Relaxed structures: I41/amd Sn(100) on P4/mbm Mo3B2(100)

1 cell of Sn(100) on 1 of Mo3B2(100), with [001] along [001]; the film is strained by +3.0% and −1.4% in the plane and −0.8% along its normal. The learned potential PET-MAD placed the film on the substrate, for up to three pairs of terminations. DFT then relaxed up to 6 Å on each side of the interface, with the rest of the substrate held and the rest of the film rigid, and the same atoms of each slab alone.

The interface (B8Mo12Sn8), relaxed in r2SCAN+rVV10:
28
Lattice="3.1421 0 0 0 6.0104 0 0 0 34.56" pbc="T T F"
B 0.002 2.411 6.528
Mo 1.569 3.976 6.835
Mo 1.571 1.036 7.528
B 0.001 5.343 7.942
Mo 3.141 3.031 8.681
B 0 0.703 9.243
Mo 1.573 5.011 9.715
Mo 1.571 1.947 10.624
B 0 3.688 10.972
Mo 0 0 11.647
B 3.14 2.325 12.324
Mo 1.569 4.033 12.683
Mo 1.568 1.047 13.626
B 3.138 5.349 13.949
Mo 3.136 3.01 14.652
B 3.137 0.711 15.392
Mo 1.565 4.989 15.659
Mo 1.561 1.983 16.603
B 3.136 3.741 16.863
Mo 3.129 5.902 17.654
Sn 1.53 4.033 19.06
Sn 1.573 1.226 19.551
Sn 1.302 4.18 22.258
Sn 1.461 1.165 22.452
Sn 2.829 1.238 25.258
Sn 3.089 4.246 25.257
Sn 1.388 1.251 27.988
Sn 1.359 4.255 27.991

The strained slab of I41/amd Sn(100) alone (Sn8), relaxed in r2SCAN+rVV10:
8
Lattice="3.1421 0 0 0 6.0104 0 0 0 21.6" pbc="T T F"
Sn 3.062 1.353 6.583
Sn 3.018 4.358 6.58
Sn 1.544 1.347 9.278
Sn 1.391 4.353 9.277
Sn 2.912 1.341 12.276
Sn 0.031 4.349 12.275
Sn 1.472 1.354 15.006
Sn 1.443 4.358 15.008

The interface (B8Mo12Sn8), relaxed in r2SCAN+rVV10:
28
Lattice="3.1421 0 0 0 6.0104 0 0 0 34.56" pbc="T T F"
Mo 1.572 0.924 6.592
B 0 5.398 6.939
Mo 0.003 3.009 7.348
B 0.001 0.691 8.169
Mo 1.571 4.936 8.524
Mo 1.571 1.992 9.347
B 3.141 3.67 9.754
Mo 0 6.007 10.462
B 0 2.329 11.089
Mo 1.571 4.043 11.473
Mo 1.573 1.041 12.364
B 0.001 5.321 12.788
Mo 0.002 3.009 13.416
B 0.003 0.654 14.109
Mo 1.574 4.992 14.539
Mo 1.574 1.912 15.305
B 0.004 3.688 15.738
Mo 0.004 0.032 16.534
B 0.004 2.304 16.878
Mo 1.576 3.894 17.386
Sn 3.126 2.18 19.229
Sn 0.037 5.283 19.357
Sn 3.105 2.289 22.278
Sn 0.091 5.28 22.316
Sn 1.79 2.295 25.198
Sn 1.529 5.297 25.199
Sn 0.06 2.304 27.931
Sn 0.088 5.31 27.929

The interface (B8Mo12Sn8), relaxed in r2SCAN+rVV10:
28
Lattice="3.1421 0 0 0 6.0104 0 0 0 35.84" pbc="T T F"
Mo 3.138 0.13 7.094
B 3.139 2.267 7.788
Mo 1.573 4.006 8.115
Mo 1.57 0.981 8.944
B 3.141 5.27 9.288
Mo 3.14 2.999 10.016
B 0 0.673 10.71
Mo 1.571 4.98 11.05
Mo 1.571 1.969 11.978
B 0 3.682 12.335
Mo 0 0 13.011
B 3.141 2.337 13.697
Mo 1.57 4.048 14.047
Mo 1.57 1.043 14.955
B 3.14 5.337 15.357
Mo 3.141 2.996 16.035
B 3.141 0.679 16.674
Mo 1.568 4.986 17.049
Mo 1.568 1.916 17.954
B 3.137 3.655 18.167
Sn 3.099 5.743 19.517
Sn 0.034 2.662 20.307
Sn 2.956 5.899 22.887
Sn 3.097 2.895 23.237
Sn 1.464 2.903 25.996
Sn 1.725 5.911 25.995
Sn 0.024 2.916 28.726
Sn 3.137 5.92 28.729
